Relaxed surfaces of GeSnTe2 (P21/m)

Miller indices refer to the conventional cell with roughly a = 12.1 Å, b = 4.3 Å, c = 4.5 Å, beta = 90.5°. A slab's termination, or an adsorbate's site, needn't be the most stable one. Unless it was free, the lattice is the bulk crystal's, which may come from another functional.

A (100) slab (2 Ge, 2 Sn and 4 Te atoms), relaxed in r2SCAN with the first 4 atoms held:
8
Lattice="4.3423 0 0 0 4.505 0 0 0 23.7232" pbc="T T F"
Te 1.086 1.157 10.223
Sn 3.257 3.372 10.294
Sn 1.086 1.203 13.43
Te 3.257 3.418 13.5
Te 3.257 3.327 7.248
Ge 1.086 1.522 7.435
Ge 3.257 3.052 16.289
Te 1.086 1.248 16.475
